Relaxed structures from a DFT study of Zr on Al's site paired with one Al vacancy in ZrAl (Cmcm)

They can include metastable forms and reference structures, such as a clean host or a free molecule. Learned potentials proposed many of the starting structures, and made any amorphous part.

A periodic cell (Al46Zr49), relaxed in r2SCAN:
95
Lattice="-10.1082 0 8.5506 -10.1082 0 -8.5506 0 -10.9038 8.5506" pbc="T T T"
Zr -10.119 -1.735 -5.333
Al -10.111 -6.199 -3.172
Zr -11.838 -3.709 -3.226
Zr -8.513 -3.632 -3.199
Al -15.178 -0.775 -3.209
Al -11.812 -0.771 -3.2
Al -8.424 -0.739 -3.209
Al -5.054 -0.738 -3.209
Zr -11.843 -7.193 -1.065
Al -13.506 -4.676 -1.059
Al -10.19 -4.683 -1.075
Zr -16.847 -1.746 -1.05
Zr -13.492 -1.742 -1.063
Zr -10.092 -1.743 -1.071
Zr -6.739 -1.733 -1.104
Zr -3.386 -1.743 -1.071
Zr -8.601 -7.285 -0.976
Al -6.739 -6.2 0.922
Zr -8.396 -3.745 0.973
Zr -5.082 -3.745 0.973
Zr -10.127 -9.167 1.069
Al -13.521 -6.231 1.103
Al -10.179 -6.21 1.087
Zr -15.174 -3.706 1.097
Zr -11.81 -3.696 1.085
Al -18.534 -0.783 1.088
Al -15.161 -0.783 1.088
Al -11.786 -0.77 1.069
Al -8.394 -0.777 1.063
Al -5.084 -0.777 1.063
Al -1.692 -0.77 1.069
Zr -8.398 -7.179 3.15
Zr -5.08 -7.179 3.15
Al -6.739 -4.686 3.144
Al -11.803 -10.121 3.216
Al -8.43 -10.114 3.201
Zr -11.798 -7.186 3.237
Al -13.454 -4.671 3.217
Al -10.059 -4.661 3.184
Al -3.418 -4.661 3.184
Zr -6.739 -1.769 3.194
Zr -16.847 -1.725 3.222
Zr -13.467 -1.735 3.217
Zr -10.091 -1.723 3.198
Zr -3.387 -1.723 3.198
Zr -15.218 -7.144 3.308
Al -16.847 -4.665 3.283
Zr -10.104 -9.157 5.343
Zr -6.739 -9.153 5.333
Zr -3.374 -9.157 5.343
Al -10.049 -6.224 5.333
Al -6.739 -6.22 5.323
Al -3.429 -6.224 5.333
Zr -11.748 -3.709 5.325
Zr -8.396 -3.709 5.332
Zr -5.082 -3.709 5.332
Al -8.408 -0.775 5.341
Zr -16.847 -9.116 5.405
Zr -13.485 -9.148 5.354
Al -13.475 -6.199 5.378
Zr -15.072 -3.632 5.351
Al -11.775 -0.771 5.35
Zr -16.847 -5.966 5.866
Al -18.544 -10.173 7.497
Al -15.15 -10.173 7.497
Al -11.776 -10.127 7.483
Al -8.413 -10.115 7.486
Al -5.064 -10.115 7.486
Al -1.702 -10.127 7.483
Zr -11.743 -7.193 7.486
Zr -8.395 -7.187 7.493
Zr -5.083 -7.187 7.493
Al -13.395 -4.682 7.476
Al -10.08 -4.676 7.492
Al -6.739 -4.675 7.494
Zr -10.095 -1.742 7.488
Zr -14.985 -7.284 7.574
Zr -16.847 -9.176 9.619
Zr -13.459 -9.167 9.62
Zr -10.094 -9.167 9.633
Zr -3.384 -9.167 9.633
Zr -6.739 -9.133 9.626
Al -13.407 -6.21 9.638
Zr -11.776 -3.696 9.636
Zr -8.412 -3.706 9.648
Al -10.065 -6.231 9.654
Al -6.739 -6.207 9.658
Al -15.156 -10.114 11.752
Al -11.783 -10.121 11.767
Al -8.397 -10.121 11.769
Al -5.081 -10.121 11.769
Zr -11.788 -7.186 11.788
Al -10.133 -4.671 11.768
Zr -8.367 -7.144 11.859
Zr -10.101 -9.148 13.904

A periodic cell (Al46Zr49), relaxed in r2SCAN:
95
Lattice="-10.1082 0 8.5506 -10.1082 0 -8.5506 0 -10.9038 8.5506" pbc="T T T"
Zr -10.108 -1.727 -5.346
Al -10.118 -6.228 -3.202
Zr -11.779 -3.686 -3.179
Al -15.162 -0.795 -3.213
Al -11.779 -0.759 -3.196
Al -8.397 -0.799 -3.211
Al -5.054 -0.704 -3.228
Zr -8.362 -3.754 -3.131
Zr -11.796 -7.217 -1.071
Zr -8.362 -7.111 -1.071
Al -13.486 -4.673 -1.071
Al -10.136 -4.694 -1.071
Zr -10.083 -1.76 -1.071
Zr -6.674 -1.797 -1.071
Zr -3.434 -1.797 -1.071
Zr -16.853 -1.744 -1.071
Zr -13.471 -1.744 -1.071
Al -13.439 -6.231 1.048
Al -6.62 -6.162 1.037
Zr -8.361 -3.754 0.988
Zr -11.779 -3.686 1.037
Zr -10.123 -9.168 1.07
Al -10.118 -6.228 1.06
Zr -15.162 -3.74 1.093
Al -18.546 -0.759 1.054
Al -15.162 -0.795 1.071
Al -11.779 -0.759 1.054
Al -8.397 -0.799 1.068
Al -1.711 -0.8 1.068
Al -5.054 -0.704 1.085
Zr -5.054 -3.581 1.399
Zr -15.162 -7.179 3.138
Al -11.803 -10.13 3.209
Al -8.413 -10.13 3.2
Zr -11.798 -7.193 3.237
Zr -8.418 -7.193 3.171
Al -16.944 -4.706 3.163
Al -13.379 -4.706 3.163
Al -10.108 -4.657 3.204
Al -6.837 -4.706 3.246
Al -3.271 -4.706 3.245
Zr -16.858 -1.746 3.18
Zr -13.467 -1.746 3.18
Zr -10.108 -1.727 3.204
Zr -6.749 -1.746 3.228
Zr -3.359 -1.746 3.228
Zr -5.054 -7.179 3.27
Zr -15.162 -3.581 5.01
Zr -10.093 -9.168 5.338
Zr -6.735 -9.152 5.335
Zr -3.373 -9.152 5.334
Al -10.098 -6.229 5.349
Zr -5.054 -3.741 5.315
Al -11.819 -0.8 5.34
Zr -16.845 -9.154 5.356
Zr -13.48 -9.154 5.356
Al -16.729 -6.162 5.371
Al -13.595 -6.162 5.371
Al -6.778 -6.231 5.36
Al -3.33 -6.231 5.36
Zr -11.855 -3.754 5.421
Zr -8.437 -3.686 5.372
Al -8.437 -0.759 5.354
Al -15.162 -10.223 7.479
Al -8.393 -10.155 7.479
Al -1.715 -10.155 7.479
Al -18.548 -10.093 7.479
Al -11.776 -10.092 7.479
Al -5.054 -10.124 7.48
Zr -15.162 -7.428 7.479
Zr -8.42 -7.217 7.48
Zr -5.054 -7.177 7.479
Zr -11.855 -7.11 7.479
Al -10.081 -4.695 7.48
Al -6.73 -4.673 7.479
Zr -15.161 -4.645 7.48
Zr -10.133 -1.76 7.479
Zr -11.855 -3.754 9.538
Zr -16.845 -9.154 9.603
Zr -13.48 -9.155 9.603
Zr -10.093 -9.168 9.62
Zr -6.735 -9.152 9.624
Zr -3.373 -9.152 9.625
Al -13.595 -6.162 9.588
Al -10.098 -6.228 9.61
Al -6.777 -6.231 9.599
Zr -8.437 -3.686 9.587
Al -15.162 -10.112 11.736
Zr -11.798 -7.193 11.722
Al -11.803 -10.13 11.75
Al -8.413 -10.13 11.759
Al -5.054 -10.111 11.774
Zr -8.418 -7.193 11.788
Al -10.108 -4.657 11.755
Zr -10.123 -9.168 13.889

A periodic cell (Al46Zr49), relaxed in r2SCAN:
95
Lattice="-10.1082 0 8.5506 -10.1082 0 -8.5506 0 -10.9038 8.5506" pbc="T T T"
Zr -10.078 -1.731 -5.28
Zr -8.481 -3.75 -3.31
Al -10.143 -6.238 -3.223
Zr -11.757 -3.694 -3.173
Al -15.14 -0.781 -3.203
Al -11.881 -0.784 -3.201
Al -4.922 -0.728 -3.242
Zr -6.777 -1.508 -1.223
Zr -11.783 -7.186 -1.066
Zr -8.405 -7.174 -1.079
Al -13.497 -4.673 -1.072
Al -10.044 -4.683 -1.073
Zr -6.755 -4.465 -1.086
Zr -10.027 -1.765 -1.144
Zr -16.86 -1.74 -1.082
Zr -3.416 -1.789 -1.027
Zr -13.495 -1.743 -1.021
Zr -11.767 -3.714 1.037
Al -11.713 -0.785 1.036
Zr -10.099 -9.16 1.066
Al -13.453 -6.227 1.057
Al -10.121 -6.232 1.079
Al -6.745 -6.22 1.112
Zr -15.162 -3.709 1.063
Zr -8.481 -3.686 1.142
Al -18.532 -0.777 1.084
Al -15.213 -0.772 1.08
Al -5.123 -0.757 1.052
Al -1.642 -0.787 1.079
Al -8.416 -0.75 1.06
Zr -5.01 -3.706 1.157
Zr -13.457 -1.755 3.14
Al -8.42 -10.166 3.226
Al -11.791 -10.147 3.213
Zr -15.147 -7.198 3.17
Zr -11.795 -7.214 3.217
Zr -8.435 -7.226 3.229
Zr -5.037 -7.179 3.233
Al -16.835 -4.681 3.173
Al -13.436 -4.686 3.184
Al -10.139 -4.695 3.226
Al -6.759 -4.694 3.229
Al -3.317 -4.685 3.227
Zr -3.396 -1.751 3.157
Zr -10.087 -1.749 3.217
Zr -6.752 -1.738 3.246
Zr -16.858 -1.713 3.254
Zr -16.84 -9.171 5.335
Zr -10.106 -9.203 5.324
Zr -13.498 -9.147 5.347
Zr -3.329 -9.126 5.324
Al -16.833 -6.229 5.291
Al -13.485 -6.223 5.332
Zr -15.131 -3.665 5.255
Zr -8.422 -3.703 5.343
Zr -5.074 -3.725 5.34
Al -11.822 -0.796 5.35
Al -8.431 -0.759 5.349
Zr -6.747 -9.238 5.377
Al -6.752 -6.255 5.354
Al -10.11 -6.241 5.352
Al -3.338 -6.209 5.353
Zr -11.798 -3.73 5.373
Al -18.526 -10.122 7.483
Al -15.18 -10.132 7.487
Al -11.762 -10.133 7.472
Al -8.506 -10.114 7.478
Al -4.976 -10.101 7.474
Al -1.7 -10.142 7.488
Zr -15.187 -7.194 7.488
Zr -11.805 -7.18 7.467
Zr -8.431 -7.21 7.485
Zr -5.044 -7.185 7.476
Al -13.552 -4.69 7.475
Al -10.072 -4.68 7.481
Al -6.756 -4.681 7.484
Zr -10.092 -1.742 7.475
Zr -16.858 -9.161 9.633
Zr -13.472 -9.177 9.607
Zr -6.744 -9.161 9.591
Zr -3.36 -9.166 9.641
Zr -10.111 -9.136 9.643
Al -13.463 -6.238 9.623
Al -10.134 -6.216 9.604
Al -6.739 -6.226 9.605
Zr -11.816 -3.717 9.575
Zr -8.428 -3.704 9.638
Al -11.784 -10.155 11.747
Zr -11.798 -7.224 11.747
Zr -8.441 -7.17 11.732
Al -10.179 -4.683 11.728
Al -15.155 -10.111 11.753
Al -8.419 -10.117 11.758
Al -5.066 -10.133 11.751
Zr -10.117 -9.168 13.897

A periodic cell (Al46Zr49), relaxed in r2SCAN:
95
Lattice="-10.1082 0 8.5506 -10.1082 0 -8.5506 0 -10.9038 8.5506" pbc="T T T"
Zr -10.109 -1.76 -5.366
Zr -8.495 -3.688 -3.294
Al -10.099 -6.25 -3.22
Zr -11.765 -3.723 -3.178
Al -15.177 -0.778 -3.199
Al -11.751 -0.791 -3.197
Al -5.014 -0.774 -3.233
Al -8.459 -0.739 -3.228
Zr -11.803 -7.186 -1.086
Al -13.499 -4.668 -1.069
Al -10.06 -4.711 -1.063
Zr -6.72 -4.536 -1.089
Zr -10.045 -1.804 -1.062
Zr -3.433 -1.822 -1.073
Zr -16.852 -1.75 -1.063
Zr -13.479 -1.72 -1.077
Zr -6.731 -1.59 -1.08
Zr -8.428 -7.193 -0.997
Zr -10.113 -9.169 1.049
Zr -11.78 -3.704 1.035
Al -13.456 -6.224 1.078
Al -10.218 -6.248 1.111
Al -6.651 -6.242 1.101
Zr -15.155 -3.701 1.066
Zr -8.464 -3.731 1.137
Al -18.539 -0.778 1.062
Al -15.16 -0.765 1.061
Al -11.768 -0.777 1.057
Al -8.438 -0.76 1.087
Al -1.711 -0.776 1.058
Al -5.031 -0.74 1.088
Zr -4.996 -3.684 1.161
Al -11.783 -10.134 3.205
Al -8.445 -10.123 3.203
Zr -8.416 -7.194 3.171
Zr -5.024 -7.197 3.246
Al -16.851 -4.678 3.18
Al -13.432 -4.695 3.186
Al -10.148 -4.684 3.231
Al -6.729 -4.694 3.223
Al -3.324 -4.685 3.225
Zr -13.474 -1.768 3.182
Zr -16.851 -1.721 3.189
Zr -10.108 -1.744 3.226
Zr -6.736 -1.739 3.221
Zr -3.369 -1.733 3.229
Zr -15.126 -7.156 3.265
Zr -11.849 -7.17 3.332
Zr -16.823 -9.145 5.327
Zr -10.145 -9.115 5.331
Zr -3.361 -9.139 5.325
Al -16.992 -6.236 5.274
Zr -15.102 -3.777 5.261
Zr -8.397 -3.695 5.342
Zr -5.063 -3.713 5.342
Al -8.409 -0.76 5.346
Zr -13.473 -9.245 5.362
Zr -6.715 -9.194 5.356
Al -10.005 -6.212 5.353
Al -6.757 -6.248 5.354
Al -3.353 -6.209 5.352
Zr -11.817 -3.766 5.363
Al -11.834 -0.802 5.351
Zr -11.836 -7.157 7.377
Zr -15.145 -7.143 7.362
Al -18.511 -10.125 7.477
Al -15.192 -10.116 7.486
Al -11.75 -10.131 7.484
Al -8.478 -10.113 7.476
Al -4.979 -10.121 7.484
Al -1.735 -10.142 7.484
Zr -8.413 -7.194 7.537
Zr -5.03 -7.196 7.471
Al -13.526 -4.712 7.475
Al -10.091 -4.669 7.471
Al -6.727 -4.689 7.486
Zr -10.104 -1.73 7.471
Zr -16.852 -9.173 9.645
Zr -13.472 -9.155 9.587
Zr -6.736 -9.178 9.596
Zr -10.113 -9.147 9.636
Al -13.464 -6.241 9.604
Al -10.206 -6.227 9.577
Al -6.67 -6.237 9.626
Zr -11.821 -3.707 9.589
Zr -8.427 -3.731 9.614
Zr -3.362 -9.129 9.658
Al -15.132 -10.132 11.744
Al -11.809 -10.149 11.75
Zr -8.463 -7.195 11.659
Al -10.164 -4.698 11.724
Al -8.423 -10.123 11.763
Al -5.055 -10.114 11.763
Zr -11.809 -7.218 11.767
Zr -10.132 -9.18 13.902

A periodic cell (Al46Zr49), relaxed in r2SCAN:
95
Lattice="-10.1082 0 8.5506 -10.1082 0 -8.5506 0 -10.9038 8.5506" pbc="T T T"
Zr -10.111 -1.77 -5.372
Zr -8.479 -3.684 -3.298
Al -10.107 -6.234 -3.222
Zr -11.773 -3.728 -3.165
Al -15.168 -0.767 -3.209
Al -11.765 -0.794 -3.192
Al -8.471 -0.738 -3.239
Al -5.034 -0.747 -3.23
Zr -11.767 -7.173 -1.071
Zr -8.4 -7.196 -1.071
Al -13.518 -4.693 -1.071
Al -10.024 -4.681 -1.071
Zr -6.745 -4.435 -1.071
Zr -13.505 -1.762 -1.071
Zr -10.048 -1.766 -1.071
Zr -3.435 -1.804 -1.071
Zr -16.839 -1.74 -1.071
Zr -6.786 -1.415 -1.071
Zr -10.102 -9.164 1.042
Zr -11.773 -3.728 1.024
Al -13.461 -6.229 1.057
Al -10.107 -6.234 1.08
Al -6.753 -6.216 1.11
Zr -15.16 -3.709 1.075
Al -18.538 -0.779 1.06
Al -15.168 -0.767 1.068
Al -11.765 -0.794 1.05
Al -1.707 -0.777 1.059
Al -8.471 -0.738 1.098
Al -5.034 -0.747 1.089
Zr -8.479 -3.684 1.156
Zr -4.997 -3.706 1.153
Al -11.721 -10.145 3.23
Al -8.444 -10.121 3.21
Zr -15.147 -7.188 3.191
Zr -11.787 -7.222 3.206
Zr -8.434 -7.204 3.244
Zr -5.039 -7.188 3.218
Al -16.849 -4.689 3.179
Al -13.422 -4.686 3.182
Al -10.153 -4.701 3.228
Al -6.74 -4.689 3.23
Al -3.314 -4.685 3.227
Zr -10.111 -1.77 3.231
Zr -16.857 -1.739 3.178
Zr -13.477 -1.734 3.193
Zr -6.748 -1.739 3.232
Zr -3.368 -1.734 3.216
Zr -16.862 -9.167 5.339
Zr -13.488 -9.161 5.301
Zr -3.344 -9.147 5.273
Al -16.861 -6.216 5.299
Al -13.451 -6.237 5.337
Al -6.726 -6.244 5.349
Zr -15.106 -3.706 5.256
Zr -8.422 -3.73 5.348
Zr -5.051 -3.709 5.334
Al -8.429 -0.779 5.349
Zr -10.074 -9.185 5.436
Zr -6.759 -9.212 5.42
Al -10.126 -6.236 5.353
Al -3.353 -6.229 5.352
Zr -11.811 -3.715 5.372
Al -11.815 -0.777 5.351
Al -18.519 -10.139 7.48
Al -15.154 -10.118 7.48
Al -11.885 -10.149 7.48
Al -4.908 -10.102 7.48
Al -1.733 -10.128 7.48
Zr -15.201 -7.176 7.48
Zr -11.771 -7.218 7.48
Zr -5.068 -7.212 7.48
Zr -8.415 -7.144 7.48
Al -13.535 -4.7 7.48
Al -10.093 -4.677 7.48
Al -6.722 -4.677 7.48
Zr -10.113 -1.741 7.48
Zr -10.074 -9.185 9.524
Zr -6.759 -9.212 9.54
Zr -16.862 -9.167 9.621
Al -13.451 -6.237 9.623
Al -10.126 -6.237 9.607
Al -6.727 -6.244 9.611
Zr -11.811 -3.715 9.588
Zr -8.422 -3.73 9.612
Zr -13.488 -9.161 9.659
Zr -3.344 -9.147 9.687
Al -11.721 -10.145 11.73
Al -8.444 -10.121 11.749
Al -5.103 -10.12 11.749
Zr -8.434 -7.204 11.716
Al -10.153 -4.701 11.732
Al -15.211 -10.12 11.762
Zr -11.787 -7.222 11.754
Zr -10.102 -9.164 13.918

A periodic cell (Al46Zr49), relaxed in r2SCAN:
95
Lattice="-10.1082 0 8.5506 -10.1082 0 -8.5506 0 -10.9038 8.5506" pbc="T T T"
Zr -10.086 -1.74 -5.362
Zr -8.459 -3.703 -3.302
Al -10.106 -6.226 -3.204
Al -15.136 -0.776 -3.197
Al -11.771 -0.787 -3.199
Al -8.418 -0.753 -3.222
Al -5.058 -0.753 -3.222
Zr -11.736 -3.717 -3.118
Zr -11.783 -7.162 -1.064
Zr -8.393 -7.197 -1.061
Al -13.578 -4.661 -1.11
Zr -16.846 -1.763 -1.105
Zr -10.041 -1.804 -1.07
Zr -3.436 -1.804 -1.07
Zr -13.475 -1.736 -1.062
Al -9.97 -4.689 -1.03
Zr -6.738 -4.5 -1.008
Zr -6.738 -1.599 -1.034
Al -13.48 -6.208 1.044
Zr -11.799 -3.72 0.979
Zr -10.115 -9.177 1.067
Al -10.125 -6.24 1.093
Zr -15.184 -3.711 1.069
Al -18.511 -0.772 1.053
Al -15.182 -0.772 1.053
Al -11.755 -0.787 1.063
Al -8.468 -0.751 1.092
Al -5.008 -0.751 1.092
Al -1.721 -0.787 1.063
Al -6.738 -6.209 1.167
Zr -8.436 -3.732 1.298
Zr -5.04 -3.732 1.298
Al -11.81 -10.161 3.207
Al -8.416 -10.118 3.198
Zr -15.143 -7.186 3.183
Zr -11.831 -7.239 3.205
Zr -8.446 -7.168 3.241
Zr -5.03 -7.168 3.241
Al -16.846 -4.7 3.178
Al -13.425 -4.678 3.181
Al -10.281 -4.707 3.227
Al -3.195 -4.706 3.227
Zr -10.087 -1.781 3.224
Zr -3.389 -1.781 3.224
Zr -16.846 -1.745 3.179
Zr -13.498 -1.74 3.189
Zr -6.738 -1.613 3.231
Zr -8.367 -3.752 5.201
Zr -5.11 -3.752 5.201
Zr -15.126 -3.703 5.248
Zr -16.846 -9.185 5.322
Zr -10.115 -9.158 5.318
Zr -3.361 -9.158 5.318
Al -16.846 -6.224 5.305
Al -13.478 -6.226 5.347
Al -10.139 -6.228 5.346
Al -6.738 -6.231 5.324
Al -3.337 -6.227 5.346
Zr -13.465 -9.154 5.367
Zr -6.738 -9.162 5.359
Zr -11.848 -3.717 5.433
Al -11.813 -0.787 5.352
Al -8.449 -0.776 5.353
Al -10.006 -4.661 7.441
Al -6.738 -4.681 7.44
Al -18.516 -10.133 7.482
Al -15.177 -10.133 7.482
Al -11.757 -10.133 7.483
Al -8.473 -10.121 7.482
Al -5.003 -10.121 7.482
Al -1.719 -10.133 7.483
Zr -15.192 -7.197 7.49
Zr -11.801 -7.162 7.486
Zr -8.421 -7.204 7.468
Zr -5.055 -7.204 7.468
Al -13.614 -4.689 7.52
Zr -10.11 -1.736 7.489
Zr -11.786 -3.719 9.53
Zr -13.469 -9.177 9.618
Zr -6.738 -9.202 9.617
Zr -16.846 -9.142 9.634
Zr -10.118 -9.132 9.626
Zr -3.359 -9.132 9.626
Al -13.46 -6.24 9.643
Al -10.105 -6.208 9.594
Al -6.738 -6.242 9.598
Zr -8.401 -3.711 9.62
Al -15.168 -10.118 11.748
Zr -8.442 -7.186 11.734
Al -10.16 -4.678 11.732
Al -11.774 -10.161 11.757
Al -8.462 -10.107 11.768
Al -5.014 -10.107 11.768
Zr -11.754 -7.239 11.756
Zr -10.119 -9.154 13.918

A periodic cell (Al46Zr49), relaxed in r2SCAN:
95
Lattice="-10.1082 0 8.5506 -10.1082 0 -8.5506 0 -10.9038 8.5506" pbc="T T T"
Zr -10.108 -1.733 -5.359
Zr -8.475 -3.699 -3.305
Al -10.12 -6.24 -3.216
Zr -11.772 -3.726 -3.167
Al -15.151 -0.751 -3.178
Al -11.767 -0.789 -3.189
Al -5.034 -0.752 -3.237
Al -8.425 -0.743 -3.241
Zr -11.806 -7.172 -1.07
Zr -8.382 -7.222 -1.07
Al -13.516 -4.664 -1.07
Al -10.033 -4.708 -1.07
Zr -6.758 -4.504 -1.07
Zr -10.017 -1.813 -1.07
Zr -3.428 -1.791 -1.07
Zr -16.842 -1.695 -1.07
Zr -13.478 -1.703 -1.07
Zr -6.74 -1.58 -1.07
Zr -11.772 -3.726 1.027
Al -15.15 -0.751 1.038
Al -11.767 -0.789 1.049
Zr -10.133 -9.164 1.113
Al -13.478 -6.22 1.062
Al -10.12 -6.24 1.076
Al -6.757 -6.239 1.126
Zr -15.16 -3.689 1.071
Al -18.539 -0.779 1.053
Al -5.034 -0.752 1.097
Al -1.724 -0.775 1.067
Al -8.425 -0.743 1.101
Zr -8.475 -3.699 1.165
Zr -5.004 -3.718 1.156
Al -11.859 -10.145 3.233
Al -8.351 -10.117 3.167
Zr -15.148 -7.204 3.203
Zr -11.795 -7.221 3.2
Zr -8.442 -7.19 3.241
Zr -5.039 -7.204 3.208
Al -16.847 -4.692 3.173
Al -13.43 -4.696 3.181
Al -10.161 -4.684 3.23
Al -6.739 -4.692 3.237
Al -3.322 -4.696 3.229
Zr -13.485 -1.762 3.188
Zr -3.377 -1.762 3.223
Zr -16.835 -1.743 3.173
Zr -10.108 -1.733 3.219
Zr -6.727 -1.743 3.238
Zr -10.09 -9.149 5.272
Zr -3.381 -9.146 5.329
Al -16.865 -6.239 5.284
Al -13.448 -6.242 5.328
Al -3.37 -6.22 5.349
Zr -15.113 -3.718 5.254
Zr -5.052 -3.689 5.34
Al -11.832 -0.775 5.344
Zr -16.809 -9.202 5.449
Zr -13.502 -9.19 5.444
Zr -6.722 -9.178 5.371
Al -10.141 -6.226 5.359
Al -6.718 -6.232 5.351
Zr -11.818 -3.711 5.371
Zr -8.426 -3.722 5.353
Al -8.431 -0.779 5.358
Al -18.644 -10.145 7.481
Al -11.649 -10.148 7.481
Al -8.489 -10.106 7.481
Al -4.994 -10.126 7.481
Al -1.705 -10.124 7.481
Zr -11.831 -7.21 7.481
Zr -8.411 -7.18 7.481
Zr -5.046 -7.205 7.481
Zr -15.19 -7.098 7.481
Al -13.536 -4.686 7.481
Al -10.107 -4.688 7.481
Al -6.719 -4.663 7.481
Zr -10.138 -1.758 7.481
Zr -16.809 -9.202 9.512
Zr -13.502 -9.19 9.518
Zr -6.722 -9.178 9.591
Zr -3.381 -9.146 9.633
Al -13.448 -6.242 9.633
Al -10.141 -6.226 9.602
Al -6.718 -6.232 9.61
Zr -11.818 -3.711 9.59
Zr -8.426 -3.722 9.608
Zr -10.09 -9.149 9.69
Al -15.16 -10.121 11.717
Al -11.859 -10.145 11.728
Zr -8.442 -7.19 11.72
Al -10.161 -4.684 11.731
Al -8.351 -10.117 11.795
Al -5.052 -10.121 11.795
Zr -11.795 -7.221 11.762
Zr -10.134 -9.164 13.849

A periodic cell (Al46Zr49), relaxed in r2SCAN:
95
Lattice="-10.1082 0 8.5506 -10.1082 0 -8.5506 0 -10.9038 8.5506" pbc="T T T"
Zr -10.124 -1.742 -5.339
Zr -8.441 -3.697 -3.263
Al -10.158 -6.237 -3.225
Zr -11.843 -3.685 -3.249
Al -15.074 -0.768 -3.174
Al -11.814 -0.764 -3.215
Al -8.422 -0.752 -3.24
Al -4.966 -0.768 -3.244
Zr -8.43 -7.252 -1.109
Al -13.552 -4.652 -1.097
Al -10.231 -4.687 -1.13
Zr -10.051 -1.776 -1.139
Zr -3.377 -1.767 -1.065
Zr -16.826 -1.73 -1.06
Zr -6.686 -1.587 -1.142
Zr -11.798 -7.159 -1.005
Zr -13.438 -1.741 -1.025
Zr -7.4 -4.332 -0.587
Zr -10.091 -9.138 1.066
Al -6.647 -6.437 1.067
Al -13.584 -6.202 1.066
Al -9.912 -6.106 1.066
Zr -15.182 -3.68 1.067
Zr -11.825 -3.73 1.066
Zr -5.002 -3.721 1.067
Al -18.553 -0.806 1.066
Al -15.144 -0.767 1.066
Al -11.661 -0.808 1.066
Al -8.415 -0.85 1.066
Al -1.689 -0.762 1.066
Al -5.013 -0.733 1.066
Zr -7.402 -4.331 2.718
Zr -11.798 -7.16 3.138
Al -11.797 -10.113 3.196
Al -8.426 -10.149 3.197
Zr -8.431 -7.251 3.241
Al -16.831 -4.678 3.207
Al -13.551 -4.652 3.23
Al -3.373 -4.709 3.194
Zr -3.376 -1.767 3.197
Zr -16.826 -1.73 3.192
Zr -13.438 -1.741 3.157
Zr -15.184 -7.181 3.26
Zr -5.066 -7.18 3.254
Al -10.232 -4.687 3.263
Zr -10.051 -1.775 3.272
Zr -6.685 -1.587 3.275
Zr -5.146 -3.725 5.242
Zr -16.838 -9.163 5.335
Zr -10.111 -9.166 5.327
Zr -6.73 -9.163 5.348
Zr -3.341 -9.133 5.317
Al -13.459 -6.216 5.342
Al -6.789 -6.153 5.275
Al -3.351 -6.216 5.342
Al -11.814 -0.764 5.348
Zr -13.449 -9.133 5.366
Al -16.897 -6.153 5.408
Al -10.158 -6.237 5.358
Zr -15.254 -3.725 5.441
Zr -11.843 -3.685 5.382
Zr -8.44 -3.697 5.396
Al -8.422 -0.752 5.373
Zr -15.174 -7.18 7.429
Zr -5.076 -7.181 7.423
Al -11.742 -10.152 7.485
Al -18.534 -10.149 7.487
Al -15.136 -10.123 7.482
Al -8.449 -10.124 7.482
Al -4.999 -10.098 7.463
Al -1.689 -10.113 7.488
Zr -11.804 -7.214 7.504
Zr -8.423 -7.182 7.478
Al -13.483 -4.709 7.49
Al -10.136 -4.682 7.492
Al -6.722 -4.678 7.476
Zr -10.124 -1.742 7.472
Zr -16.846 -9.263 9.617
Zr -13.446 -9.19 9.617
Zr -6.734 -9.186 9.617
Zr -10.09 -9.146 9.617
Zr -3.354 -9.117 9.617
Al -13.492 -6.26 9.617
Al -10.111 -6.223 9.617
Al -6.717 -6.24 9.617
Zr -11.828 -3.717 9.617
Zr -8.415 -3.731 9.617
Al -11.742 -10.152 11.749
Zr -11.804 -7.214 11.73
Al -10.137 -4.682 11.742
Al -15.136 -10.123 11.752
Al -8.449 -10.124 11.753
Al -4.999 -10.097 11.771
Zr -8.423 -7.182 11.756
Zr -10.112 -9.166 13.907
